Relaxed structures from a DFT study of a Si dangling bond (backed by three Si) near the interface of HfO2/SiO2 on Si(001)

They can include metastable forms and reference structures, such as a clean host or a free molecule. Learned potentials proposed many of the starting structures, and made any amorphous part.

A reaction's end (H5Hf33O130Si122, charge +1), relaxed in r2SCAN:
290
Lattice="10.8885 0 0 0 10.8885 0 1.0762 -0.3654 37.9438" pbc="T T T"
O 2.855 2.731 0.133
O 8.317 8.114 0.189
Si 9.463 9.268 0.246
Si 4.035 3.855 0.269
Si 1.591 1.735 0.399
Si 2.005 7.046 0.357
Si 4.103 9.388 0.397
Si 7.514 1.799 0.547
Si 7.201 6.97 0.478
Si 9.184 3.58 0.585
Si 0.243 8.146 1.524
Si 2.825 0.052 1.594
Si 5.676 2.78 1.634
Si 8.485 0.021 1.696
Si 3.03 5.463 1.703
Si 5.632 8.195 1.724
Si 0.101 2.766 1.837
Si 8.308 5.384 1.78
Si 4.271 1.377 2.956
Si 9.785 6.794 2.979
Si 1.53 9.53 2.98
Si 7.034 9.574 3.027
Si 6.927 4.102 3.142
Si 1.561 4.159 3.053
Si 4.342 6.805 3.111
Si 9.783 1.296 3.177
Si 8.403 8.166 4.35
Si 5.628 0.026 4.366
Si 2.928 2.738 4.357
Si 8.347 2.705 4.425
Si 0.213 5.489 4.424
Si 2.911 8.189 4.369
Si 5.644 5.466 4.516
Si 0.256 10.836 4.476
Si 4.284 9.542 5.747
Si 1.605 1.372 5.771
Si 6.978 1.361 5.767
Si 4.249 4.081 5.785
Si 9.732 4.09 5.759
Si 1.567 6.845 5.767
Si 7.057 6.836 5.787
Si 9.733 9.497 5.779
Si 2.948 0.017 7.144
Si 8.358 -0.006 7.099
Si 0.212 2.727 7.116
Si 5.633 2.729 7.123
Si 8.39 5.449 7.147
Si 2.908 5.47 7.12
Si 0.202 8.159 7.149
Si 5.659 8.189 7.122
Si 4.309 1.379 8.51
Si 9.714 1.358 8.461
Si 1.558 4.114 8.479
Si 6.995 4.083 8.483
Si 4.291 6.808 8.479
Si 9.741 6.806 8.523
Si 1.567 9.528 8.486
Si 7.024 9.543 8.492
Si 11.052 -0.024 9.819
Si 8.344 2.705 9.835
Si 2.948 2.783 9.826
Si 2.946 8.178 9.845
Si 5.687 0.021 9.853
Si 5.643 5.444 9.851
Si 11.096 5.444 9.874
Si 8.364 8.172 9.868
Si 1.558 1.376 11.066
Si 9.678 4.082 11.183
Si 1.581 6.821 11.212
Si 6.982 6.813 11.217
Si 4.347 9.536 11.187
Si 7.022 1.357 11.268
Si 4.306 4.108 11.263
Si 9.707 9.527 11.257
Si 2.96 0.081 12.398
Si 11.064 2.666 12.424
Si 5.661 2.716 12.639
Si 2.957 5.516 12.604
Si 8.342 5.461 12.57
Si 5.67 8.181 12.623
Si 11.108 8.169 12.581
Si 8.315 -0.052 12.675
Si 1.526 4.04 13.722
Si 1.666 9.607 13.753
Si 4.269 1.311 13.928
Si 9.795 1.292 13.901
Si 9.73 6.811 13.941
Si 6.97 4.132 14.013
Si 4.245 6.926 14.046
Si 7.001 9.473 14.151
Si 2.624 2.519 15.075
Si 8.748 3.007 15.057
Si 10.934 5.18 15.085
Si 0.568 0.181 15.181
Si 3.27 8.773 15.238
Si 5.092 10.402 15.235
Si 5.836 5.786 15.32
Si 8.242 7.843 15.467
O 1.558 1.401 15.624
O 9.82 4.062 15.688
O 7.062 6.759 15.779
H 0.821 5.786 16.186
H 7.752 1.294 16.372
O 3.066 3.332 16.412
H 5.395 -0.031 16.631
O 8.198 2.136 16.558
O 11.191 10.257 16.583
O 5.089 5.431 16.724
O 2.483 8.658 16.701
O 8.909 8.113 16.952
Si 1.281 9.37 17.559
O 6.503 3.598 17.831
Si 2.6 3.381 17.963
O 10.03 5.928 17.99
Si 7.851 2.794 18.136
O 1.083 4 18.078
Si 5.306 4.684 18.128
Si 9.778 7.522 18.205
O 11.219 8.254 18.237
O 9.255 3.488 18.449
O 2.678 1.899 18.569
O 3.842 4.202 18.643
Si 10.534 4.534 18.662
O 1.964 10.271 18.709
O 7.417 1.529 18.986
O 5.961 5.579 19.293
Si 2.072 0.771 19.547
O 8.986 7.759 19.623
O 0.57 1.298 19.899
O 6.663 10.089 19.981
O 10.722 4.752 20.229
Si 7.527 0.548 20.288
O 9.131 0.293 20.405
Si 6.399 5.199 20.818
O 2.942 0.595 20.885
O 7.839 4.509 21.023
Si 10.389 1.053 21.064
Si 9.189 8.008 21.224
Hf 5.991 8.816 21.331
O 5.288 4.171 21.435
O 6.407 6.674 21.505
O 10.372 8.96 21.567
O 7.082 1.227 21.663
O 3.253 5.766 21.656
O 4.141 8.235 21.838
O 10.024 2.437 21.896
Hf 9.712 4.48 21.855
O 9.301 6.59 22.061
O 1.546 7.704 22.144
O 7.861 8.6 22.057
O 2.861 3.15 22.169
Si 3.891 4.378 22.196
O 11.018 0.287 22.342
Si 3.013 7.197 22.359
O 5.386 10.295 22.584
Hf 3.156 1.048 22.808
O 11.296 4.829 23.143
Hf 0.69 9.238 23.123
O 2.58 9.962 23.283
Hf 7.586 6.673 23.352
Hf 6.579 0.86 23.564
O 4.91 1.976 23.596
O 1.583 1.822 23.726
O 3.839 4.621 23.848
O 6.476 5.036 23.805
O 8.863 4.881 23.939
Hf 10.432 1.545 23.977
O 8.406 1.996 24.006
O 3.353 7.23 24.033
O 5.878 7.646 24.023
Hf 4.428 9.217 24.141
Hf 1.847 3.838 24.177
Hf 10.434 6.04 24.748
O 11.467 7.833 24.656
O 10.636 10.605 24.736
O 8.745 7.472 24.794
O 6.215 10.161 24.903
O 3.712 0.349 25.049
Hf 7.498 3.623 25.012
Hf 5.041 5.941 24.978
O 10.999 3.089 25.257
O 1.387 5.489 25.467
O 6.584 1.684 25.555
Hf 4.544 2.212 25.739
O 2.717 3.018 25.894
O 5.587 4.027 25.91
Hf 2.159 7.327 26.013
O 3.716 8.784 26.034
O 6.706 6.28 26.307
O 3.764 6.037 26.501
O 8.598 9.781 26.527
O 9.793 6 26.614
Hf 6.811 -0.243 26.776
O 1.452 0.785 26.843
Hf 8.299 7.599 26.795
Hf 10.517 10.428 26.796
O 7.996 3.768 26.899
O 1.278 9.127 26.867
Hf 3.012 10.482 26.912
O 9.92 1.463 27.024
Hf 0.936 2.723 27.164
O 4.692 0.886 27.349
O 6.498 8.811 27.558
Hf 6.51 4.925 27.887
O 9.971 7.953 28.022
O 1.948 6.912 28.068
O 7.267 1.139 28.195
O 10.388 3.921 28.202
O 2.244 3.794 28.315
Hf 8.875 2.502 28.378
O 4.909 3.661 28.424
Hf 3.377 5.476 28.49
O 8.019 6.184 28.543
Hf 9.951 5.859 28.76
O 5.224 6.386 28.841
O 2.765 9.732 28.866
O 10.617 10.342 28.872
Hf 0.833 8.519 28.979
Hf 5.598 1.888 29.206
O 0.921 1.874 29.338
O 7.298 3.482 29.398
Hf 5.763 8.327 29.392
O 5.41 10.486 29.651
O 3.728 1.514 29.891
O 11.071 6.941 30.11
Hf 2.352 2.973 30.201
O 9.277 1.891 30.27
O 2.91 5.114 30.374
O 7.378 8.202 30.369
Hf 3.609 10.369 30.519
Hf 10.897 0.497 30.586
O 9.533 4.678 30.734
O 4.399 8.475 30.884
O 0.913 9.369 30.883
O 5.846 2.514 31.232
Hf 7.925 3.254 31.395
O 1.94 0.868 31.597
O 1.049 3.698 31.646
Si 7.706 8.407 31.939
Si 10.572 4.514 31.954
O 3.495 3.384 32.068
O 7.066 4.936 32.07
Hf 11.16 7.875 32.14
O 9.168 7.846 32.2
O 9.875 0.1 32.271
O 2.391 7.218 32.253
O 7.457 9.957 32.303
Si 4.826 2.603 32.508
Hf 2.511 5.191 32.457
O 7.801 1.712 32.62
O 11.231 5.822 32.62
O 3.201 9.843 32.69
O 6.494 7.596 32.756
Si 8.401 0.252 32.915
O 4.256 1.118 32.873
O 4.716 5.949 32.939
Si 2.74 0.481 32.986
Hf 4.049 7.958 32.958
O 9.75 3.599 33.054
Si 6.367 5.942 33.089
O 5.435 3.318 33.841
O 11.19 8.725 33.928
O 1.917 0.782 34.306
O 2.428 5.202 34.417
O 8.253 0.069 34.538
O 7.176 5.837 34.502
Si 9.972 3.443 34.717
O 3.405 7.621 34.813
O 11.497 2.887 35.058
O 8.777 2.515 35.247
O 9.247 7.47 35.237
O 3.478 2.542 35.322
O 9.63 4.917 35.272
Si 1.945 1.962 35.431
Si 5.105 2.799 35.368
Si 2.431 6.456 35.435
Si 10.745 8.141 35.356
Si 7.802 1.245 35.548
O 6.189 1.571 35.517
Si 8.476 6.062 35.463
O 11.813 6.984 35.729
O 5.431 3.807 36.611
O 10.797 9.226 36.597
O 1.851 1.274 36.898
O 2.86 5.886 36.899
O 8.151 0.783 37.049
O 7.857 5.992 36.966
H 5.83 9.595 37.133
H 10.75 3.642 37.203
O 4.097 7.886 37.87

A reaction's end (H5Hf33O130Si122, charge +1), relaxed in r2SCAN:
290
Lattice="10.8885 0 0 0 10.8885 0 1.0762 -0.3654 37.9438" pbc="T T T"
O 2.861 2.73 0.134
O 8.324 8.113 0.19
Si 9.468 9.268 0.246
Si 4.041 3.855 0.268
Si 1.596 1.734 0.398
Si 2.01 7.046 0.355
Si 4.11 9.387 0.397
Si 7.519 1.799 0.546
Si 7.206 6.97 0.478
Si 9.19 3.58 0.584
Si 0.249 8.146 1.524
Si 2.832 0.051 1.593
Si 5.682 2.78 1.634
Si 8.491 0.021 1.695
Si 3.036 5.463 1.702
Si 5.639 8.195 1.724
Si 0.107 2.765 1.837
Si 8.314 5.383 1.78
Si 4.278 1.376 2.956
Si 9.792 6.793 2.979
Si 1.537 9.529 2.98
Si 7.041 9.573 3.027
Si 6.933 4.101 3.142
Si 1.568 4.158 3.052
Si 4.349 6.803 3.11
Si 9.79 1.295 3.176
Si 8.41 8.166 4.35
Si 5.635 0.026 4.365
Si 2.935 2.737 4.357
Si 8.355 2.704 4.424
Si 0.221 5.488 4.423
Si 2.918 8.187 4.369
Si 5.651 5.466 4.516
Si 0.263 10.835 4.475
Si 4.292 9.54 5.746
Si 1.613 1.37 5.77
Si 6.987 1.36 5.767
Si 4.256 4.079 5.785
Si 9.74 4.089 5.759
Si 1.574 6.843 5.767
Si 7.064 6.835 5.786
Si 9.741 9.497 5.778
Si 2.957 0.015 7.142
Si 8.368 -0.006 7.1
Si 0.22 2.724 7.117
Si 5.642 2.729 7.122
Si 8.398 5.447 7.146
Si 2.914 5.468 7.121
Si 0.211 8.157 7.147
Si 5.668 8.188 7.122
Si 4.32 1.376 8.507
Si 9.722 1.358 8.464
Si 1.566 4.109 8.481
Si 7.005 4.08 8.484
Si 4.3 6.806 8.478
Si 9.749 6.804 8.521
Si 1.576 9.526 8.484
Si 7.033 9.544 8.492
Si 11.062 -0.026 9.818
Si 8.352 2.705 9.841
Si 2.96 2.775 9.825
Si 5.653 5.442 9.85
Si 2.955 8.176 9.843
Si 5.701 0.026 9.855
Si 11.097 5.436 9.872
Si 8.373 8.172 9.866
Si 1.564 1.375 11.068
Si 9.683 4.082 11.192
Si 1.586 6.815 11.201
Si 7 6.805 11.213
Si 4.359 9.536 11.182
Si 7.032 1.359 11.28
Si 4.326 4.093 11.259
Si 9.711 9.532 11.257
Si 2.981 0.086 12.398
Si 11.065 2.655 12.427
Si 2.953 5.492 12.58
Si 8.337 5.452 12.583
Si 5.699 8.192 12.613
Si 11.102 8.152 12.569
Si 8.337 -0.04 12.687
Si 5.687 2.731 12.658
Si 1.528 4.032 13.717
Si 1.647 9.609 13.73
Si 4.281 1.324 13.934
Si 9.781 1.332 13.922
Si 9.732 6.804 13.941
Si 4.283 6.873 13.996
Si 7.016 4.114 14.051
Si 7.02 9.479 14.154
Si 0.562 0.203 15.143
Si 2.627 2.52 15.081
Si 10.938 5.173 15.082
Si 3.359 8.782 15.062
Si 8.731 2.959 15.214
Si 5.128 10.427 15.242
Si 5.856 5.763 15.335
Si 8.246 7.843 15.468
O 1.58 1.38 15.631
O 9.852 4.074 15.697
O 7.056 6.773 15.787
H 0.851 5.807 16.158
O 3.05 3.337 16.419
O 8.185 2.169 16.537
O 11.21 10.227 16.54
H 5.331 -0.103 16.674
O 5.072 5.468 16.739
O 2.452 8.551 16.731
O 8.918 8.11 16.954
H 2.736 7.748 17.195
Si 1.18 9.416 17.619
O 6.468 3.586 17.829
Si 7.837 2.73 18.021
Si 2.582 3.393 17.97
O 10.028 5.916 17.983
O 1.057 3.986 18.082
Si 5.306 4.67 18.129
Si 9.742 7.49 18.217
O 11.2 8.244 18.268
O 9.207 3.481 18.508
O 2.68 1.908 18.581
O 3.814 4.236 18.638
Si 10.487 4.497 18.663
O 1.981 10.282 18.69
O 7.379 1.548 18.996
O 5.95 5.583 19.295
Si 2.078 0.791 19.564
O 8.967 7.742 19.632
O 0.564 1.271 19.895
O 6.646 10.087 19.991
O 10.719 4.768 20.222
Si 7.51 0.564 20.266
O 9.116 0.292 20.389
Si 6.394 5.212 20.818
O 2.944 0.582 20.89
Si 10.367 1.049 21.057
O 7.835 4.545 21.068
Si 9.193 8.012 21.231
O 5.286 4.181 21.437
Hf 5.994 8.831 21.354
O 6.403 6.691 21.502
O 10.389 8.964 21.529
O 7.085 1.208 21.672
O 3.244 5.768 21.654
Hf 9.714 4.482 21.845
O 4.134 8.238 21.805
O 10.023 2.439 21.886
O 9.321 6.602 22.078
O 1.546 7.71 22.136
O 7.873 8.608 22.069
O 2.866 3.146 22.168
Si 3.889 4.382 22.195
O 10.995 0.285 22.339
Si 3.014 7.204 22.352
O 5.354 10.315 22.596
Hf 3.167 1.046 22.821
O 11.294 4.827 23.142
Hf 0.685 9.242 23.114
Hf 7.588 6.669 23.343
O 2.573 9.963 23.286
Hf 6.577 0.865 23.566
O 4.911 1.99 23.606
O 1.583 1.819 23.72
O 3.834 4.629 23.847
O 6.472 5.04 23.808
O 8.861 4.884 23.943
Hf 10.429 1.548 23.971
O 8.406 2.003 24.007
O 3.354 7.242 24.026
O 5.875 7.655 24.011
Hf 1.845 3.838 24.175
Hf 4.424 9.223 24.153
O 11.463 7.839 24.648
Hf 10.43 6.045 24.74
O 10.634 10.61 24.735
O 8.737 7.473 24.791
O 6.216 10.163 24.905
O 3.712 0.352 25.047
Hf 7.498 3.629 25.01
Hf 5.039 5.95 24.974
O 11.001 3.088 25.255
O 1.384 5.494 25.462
O 6.586 1.688 25.562
Hf 4.547 2.221 25.746
O 2.716 3.02 25.892
O 5.585 4.034 25.911
Hf 2.152 7.33 26.01
O 3.714 8.787 26.04
O 6.699 6.289 26.308
O 3.759 6.043 26.496
O 8.597 9.784 26.526
O 9.794 6.008 26.61
Hf 6.811 -0.237 26.777
O 1.451 0.789 26.843
Hf 8.297 7.603 26.791
Hf 10.515 10.433 26.794
O 7.995 3.774 26.898
O 1.275 9.13 26.865
Hf 3.01 10.487 26.915
O 9.919 1.468 27.026
Hf 0.933 2.727 27.162
O 4.691 0.886 27.351
O 6.497 8.817 27.559
Hf 6.507 4.928 27.884
O 9.968 7.957 28.023
O 1.943 6.914 28.064
O 7.267 1.142 28.199
O 10.387 3.926 28.2
O 2.242 3.798 28.313
Hf 8.873 2.508 28.378
O 4.907 3.66 28.42
Hf 3.372 5.481 28.486
O 8.017 6.187 28.54
Hf 9.95 5.865 28.756
O 5.22 6.389 28.839
O 2.763 9.735 28.866
O 10.616 10.346 28.871
Hf 0.829 8.523 28.978
Hf 5.598 1.89 29.208
O 0.921 1.878 29.338
O 7.295 3.487 29.398
Hf 5.762 8.33 29.391
O 5.408 10.488 29.652
O 3.727 1.516 29.891
O 11.069 6.945 30.11
Hf 2.352 2.978 30.199
O 9.276 1.896 30.269
O 2.909 5.118 30.372
O 7.376 8.203 30.37
Hf 3.607 10.372 30.52
Hf 10.896 0.501 30.584
O 9.532 4.681 30.734
O 4.397 8.477 30.883
O 0.913 9.372 30.883
O 5.846 2.517 31.232
Hf 7.924 3.258 31.394
O 1.939 0.871 31.597
O 1.049 3.702 31.644
Si 7.706 8.411 31.938
Si 10.572 4.517 31.953
O 3.496 3.388 32.067
O 7.066 4.939 32.071
Hf 11.159 7.878 32.139
O 9.167 7.851 32.201
O 9.875 0.103 32.27
O 2.39 7.222 32.252
O 7.456 9.961 32.301
Si 4.825 2.607 32.508
Hf 2.511 5.195 32.455
O 7.801 1.717 32.621
O 11.231 5.826 32.619
O 3.202 9.846 32.69
O 6.494 7.6 32.758
Si 8.4 0.255 32.913
O 4.255 1.122 32.874
O 4.717 5.952 32.939
Si 2.739 0.484 32.986
Hf 4.05 7.962 32.957
O 9.752 3.602 33.054
Si 6.367 5.946 33.09
O 5.436 3.321 33.841
O 11.192 8.727 33.928
O 1.918 0.785 34.307
O 2.428 5.204 34.415
O 8.254 0.072 34.536
O 7.176 5.841 34.503
Si 9.974 3.445 34.716
O 3.406 7.623 34.812
O 11.499 2.89 35.059
O 8.779 2.517 35.247
O 9.249 7.472 35.238
O 3.479 2.545 35.323
O 9.631 4.919 35.272
Si 1.947 1.964 35.431
Si 5.106 2.801 35.367
Si 2.432 6.458 35.434
Si 10.747 8.142 35.356
Si 7.804 1.247 35.547
O 6.191 1.573 35.517
Si 8.477 6.064 35.463
O 11.814 6.985 35.729
O 5.435 3.809 36.611
O 10.8 9.228 36.597
O 1.855 1.275 36.898
O 2.863 5.887 36.897
O 8.153 0.784 37.048
O 7.86 5.994 36.967
H 5.837 9.594 37.133
H 10.756 3.644 37.203
O 4.104 7.885 37.869

A reaction's end (H5Hf33O130Si122, charge +1), relaxed in r2SCAN:
290
Lattice="10.8885 0 0 0 10.8885 0 1.0762 -0.3654 37.9438" pbc="T T T"
O 2.847 2.747 0.143
O 8.308 8.133 0.195
Si 9.458 9.281 0.237
Si 4.03 3.868 0.263
Si 2 7.058 0.348
Si 1.584 1.748 0.396
Si 4.097 9.403 0.392
Si 7.509 1.812 0.54
Si 7.194 6.984 0.472
Si 9.179 3.595 0.579
Si 0.237 8.158 1.517
Si 2.819 0.066 1.591
Si 5.672 2.793 1.629
Si 8.482 0.036 1.691
Si 3.026 5.478 1.7
Si 5.625 8.212 1.721
Si 0.093 2.781 1.835
Si 8.302 5.398 1.775
Si 4.264 1.392 2.95
Si 1.556 4.175 3.047
Si 9.778 6.809 2.972
Si 1.521 9.544 2.973
Si 7.028 9.593 3.021
Si 6.919 4.118 3.136
Si 4.334 6.821 3.107
Si 9.775 1.311 3.174
Si 8.395 8.182 4.343
Si 5.621 0.046 4.362
Si 8.34 2.722 4.421
Si 2.922 2.753 4.352
Si 0.205 5.505 4.419
Si 2.901 8.205 4.367
Si 0.248 -0.038 4.47
Si 5.636 5.482 4.512
Si 4.277 9.558 5.738
Si 1.598 1.387 5.763
Si 6.967 1.387 5.766
Si 4.239 4.098 5.78
Si 9.726 4.106 5.753
Si 1.554 6.861 5.765
Si 7.048 6.853 5.779
Si 9.722 9.515 5.771
Si 2.943 0.032 7.134
Si 8.345 0.013 7.088
Si 0.205 2.742 7.11
Si 5.625 2.759 7.13
Si 2.895 5.485 7.115
Si 8.382 5.467 7.142
Si 5.65 8.204 7.116
Si 11.074 8.177 7.148
Si 9.703 1.373 8.448
Si 4.302 1.392 8.501
Si 1.551 4.126 8.475
Si 6.995 4.113 8.493
Si 4.284 6.82 8.469
Si 9.728 6.815 8.524
Si 1.563 9.542 8.473
Si 7.016 9.559 8.481
Si 5.685 0.037 9.848
Si 11.043 -0.009 9.795
Si 8.344 2.723 9.836
Si 2.945 2.794 9.818
Si 2.934 8.181 9.834
Si 5.638 5.486 9.868
Si 11.082 5.45 9.872
Si 8.348 8.196 9.869
Si 1.514 1.415 11.043
Si 9.651 4.118 11.192
Si 1.57 6.824 11.204
Si 6.97 6.868 11.248
Si 9.71 9.543 11.237
Si 4.31 9.57 11.163
Si 7.018 1.373 11.263
Si 4.309 4.114 11.252
Si 2.898 0.095 12.358
Si 11.036 2.681 12.431
Si 5.684 2.751 12.637
Si 2.946 5.502 12.584
Si 8.308 5.477 12.591
Si 11.088 8.169 12.566
Si 8.353 -0.011 12.656
Si 5.601 8.266 12.694
Si 1.547 4.015 13.712
Si 1.652 9.59 13.73
Si 4.278 1.302 13.856
Si 9.801 1.318 13.926
Si 9.754 6.782 13.935
Si 7.02 4.104 14.049
Si 4.238 6.858 14.054
Si 7.152 9.488 14.176
Si 5.052 10.207 14.814
Si 2.629 2.483 15.082
Si 10.963 5.151 15.088
Si 0.557 0.156 15.175
Si 8.738 2.942 15.207
Si 3.218 8.673 15.199
Si 5.855 5.743 15.331
Si 8.29 7.792 15.488
O 1.571 1.362 15.611
O 9.852 4.065 15.677
O 7.043 6.783 15.75
H 0.855 5.797 16.165
O 3.074 3.297 16.407
O 8.189 2.158 16.526
O 11.193 10.223 16.57
O 5.107 5.413 16.733
O 2.504 8.67 16.688
O 8.933 8.067 16.966
H 4.685 0.396 17.467
H 5.372 0.15 17.629
Si 1.286 9.356 17.559
O 6.492 3.555 17.852
Si 7.865 2.708 18.023
Si 2.601 3.363 17.966
O 10.05 5.891 17.985
O 1.078 3.961 18.066
Si 5.326 4.641 18.136
Si 9.808 7.476 18.22
O 11.248 8.218 18.226
O 9.237 3.456 18.496
O 2.686 1.876 18.561
O 3.838 4.192 18.633
Si 10.515 4.476 18.661
O 1.968 10.259 18.703
O 7.425 1.509 18.983
O 5.963 5.561 19.296
Si 2.075 0.759 19.549
O 9.019 7.726 19.632
O 0.576 1.286 19.897
O 6.672 10.07 19.984
O 10.742 4.734 20.223
Si 7.537 0.543 20.269
O 9.139 0.27 20.416
Si 6.402 5.189 20.82
O 2.948 0.58 20.883
Si 10.392 1.04 21.062
O 7.846 4.528 21.071
Si 9.211 7.995 21.231
Hf 6.004 8.808 21.335
O 5.294 4.159 21.439
O 6.402 6.668 21.505
O 10.387 8.958 21.563
O 7.093 1.204 21.661
O 3.261 5.757 21.661
Hf 9.728 4.468 21.844
O 10.033 2.424 21.899
O 4.149 8.23 21.852
O 9.333 6.584 22.079
O 1.555 7.696 22.148
O 7.875 8.581 22.055
O 2.865 3.141 22.169
Si 3.898 4.368 22.198
O 11.036 0.281 22.34
Si 3.021 7.188 22.363
O 5.389 10.289 22.585
Hf 3.162 1.039 22.807
O 11.303 4.819 23.145
Hf 0.699 9.234 23.123
Hf 7.594 6.65 23.34
O 2.588 9.955 23.286
Hf 6.586 0.854 23.554
O 4.914 1.969 23.592
O 1.594 1.815 23.732
O 6.479 5.021 23.814
O 3.846 4.608 23.852
O 8.869 4.869 23.945
Hf 10.439 1.54 23.969
O 8.414 1.988 24.009
O 3.358 7.218 24.038
O 5.887 7.632 24.023
Hf 4.438 9.204 24.137
Hf 1.853 3.831 24.178
Hf 10.437 6.035 24.74
O 11.47 7.83 24.657
O 10.64 10.601 24.734
O 8.741 7.46 24.789
O 6.221 10.153 24.9
O 3.718 0.344 25.05
Hf 7.508 3.614 25.012
Hf 5.046 5.934 24.98
O 11.004 3.08 25.258
O 1.388 5.484 25.468
O 6.588 1.678 25.554
Hf 4.549 2.209 25.731
O 2.721 3.013 25.9
O 5.593 4.021 25.921
Hf 2.161 7.321 26.011
O 3.72 8.779 26.032
O 6.704 6.28 26.315
O 3.767 6.031 26.503
O 8.603 9.775 26.523
O 9.795 5.997 26.61
Hf 6.819 -0.243 26.768
O 1.455 0.78 26.846
Hf 8.301 7.594 26.787
Hf 10.521 10.424 26.791
O 7.999 3.764 26.903
O 1.282 9.123 26.865
Hf 3.018 10.48 26.905
O 9.923 1.458 27.028
Hf 0.939 2.719 27.16
O 4.692 0.889 27.351
O 6.499 8.815 27.558
Hf 6.511 4.922 27.887
O 9.976 7.95 28.018
O 1.947 6.907 28.068
O 7.267 1.136 28.196
O 10.39 3.917 28.203
O 2.242 3.793 28.318
Hf 8.876 2.499 28.376
O 4.907 3.666 28.437
Hf 3.38 5.473 28.489
O 8.024 6.179 28.543
Hf 9.955 5.858 28.751
O 5.225 6.388 28.845
O 2.77 9.726 28.862
O 10.619 10.338 28.872
Hf 0.836 8.517 28.974
Hf 5.597 1.884 29.203
O 0.922 1.871 29.343
O 7.297 3.476 29.399
Hf 5.764 8.329 29.387
O 5.407 10.486 29.654
O 3.727 1.512 29.895
O 11.069 6.942 30.112
Hf 2.352 2.973 30.2
O 9.276 1.888 30.272
O 2.906 5.116 30.376
O 7.379 8.206 30.367
Hf 3.604 10.367 30.516
Hf 10.896 0.495 30.582
O 9.533 4.674 30.736
O 4.4 8.475 30.886
O 0.922 9.368 30.881
O 5.848 2.508 31.234
Hf 7.924 3.252 31.389
O 1.94 0.867 31.601
O 1.05 3.697 31.649
Si 7.706 8.41 31.935
Si 10.572 4.514 31.953
O 3.496 3.386 32.069
O 7.067 4.934 32.071
Hf 11.159 7.874 32.13
O 9.167 7.85 32.202
O 9.876 0.096 32.273
O 2.39 7.219 32.254
O 7.455 9.958 32.306
Si 4.826 2.604 32.506
Hf 2.51 5.192 32.451
O 7.804 1.715 32.627
O 11.23 5.823 32.62
O 3.205 9.845 32.695
O 6.495 7.596 32.754
Si 8.402 0.252 32.913
O 4.255 1.123 32.887
O 4.716 5.949 32.94
Si 2.741 0.482 32.988
Hf 4.051 7.96 32.95
O 9.752 3.602 33.059
Si 6.366 5.943 33.084
O 5.435 3.322 33.84
O 11.194 8.725 33.924
O 1.917 0.785 34.309
O 2.425 5.204 34.417
O 8.254 0.071 34.539
O 7.175 5.84 34.501
Si 9.971 3.448 34.716
O 3.407 7.625 34.813
O 11.495 2.892 35.064
O 9.248 7.474 35.24
O 3.476 2.547 35.33
O 8.778 2.52 35.254
O 9.627 4.92 35.279
Si 10.747 8.144 35.349
Si 1.944 1.967 35.428
Si 5.103 2.804 35.363
Si 2.431 6.461 35.428
Si 7.801 1.25 35.544
O 6.187 1.578 35.521
Si 8.475 6.067 35.459
O 11.815 6.991 35.736
O 5.428 3.814 36.609
O 10.793 9.234 36.591
O 1.847 1.282 36.899
O 2.861 5.892 36.897
O 8.146 0.788 37.049
O 7.852 6.004 36.964
H 5.824 9.611 37.128
H 10.753 3.661 37.202
O 4.09 7.901 37.87
